Relaxed point defects in InSbSe2 (R-3m)

Each is one defect in a periodic cell, named by the atoms that it adds and removes. Nearby atoms may have rearranged, and its site needn't be the most stable one. Unless it was free, the lattice is the bulk crystal's, which may come from another functional.

One Sb vacancy (In12Sb11Se24), relaxed in r2SCAN+rVV10:
47
Lattice="-8.3637 2.4144 -7.0375 -2.0909 -8.4503 -7.0375 10.4546 -22.9367 14.075" pbc="T T T"
Sb -8.368 -7.235 -10.556
Se -6.209 -13.26 -8.859
Se -6.288 -6.032 -8.835
Se -8.368 -2.43 -8.835
In -4.173 -12.088 -6.997
In -6.283 -8.435 -6.997
Se -4.191 -14.394 -5.152
Se -2.087 -10.85 -5.24
Se -4.167 -7.247 -5.24
Se -6.283 -3.628 -5.167
Sb -4.21 -9.674 -3.617
Sb -2.149 -20.421 -3.519
Sb -2.128 -13.366 -3.503
Sb -2.086 -6.044 -3.519
Sb -4.182 -2.414 -3.519
Se -0.021 -19.306 -1.862
Se -2.018 -15.651 -1.877
Se -2.081 -1.201 -1.87
Se 0.048 -12.026 -1.821
Se -2.048 -8.426 -1.847
In -0.003 -21.731 0.025
In 2.124 -18.122 0.025
In 0.003 -14.485 -0.025
In -2.087 -10.829 0.025
In -0.019 -7.254 0.037
Se 2.048 -27.79 1.847
Se 2.207 -13.212 1.793
Se 2.018 -20.565 1.877
Se 0.021 -16.91 1.862
Se 0.075 -9.712 1.885
Sb 2.128 -22.85 3.503
Sb 2.149 -15.795 3.519
Sb 1.997 -8.439 3.535
Sb 4.21 -26.542 3.617
Se 6.157 -25.418 5.244
Se 4.191 -21.822 5.152
Se 2.016 -18.054 5.152
Se 4.179 -14.509 5.175
In 6.283 -27.781 6.997
In 4.173 -24.127 6.997
In 2.11 -20.511 7.001
In 6.24 -20.508 7.012
In 4.178 -16.936 7.012
Se 8.315 -26.604 8.859
Se 6.209 -22.956 8.859
Se 6.275 -15.671 8.9
Sb 8.458 -21.741 10.54
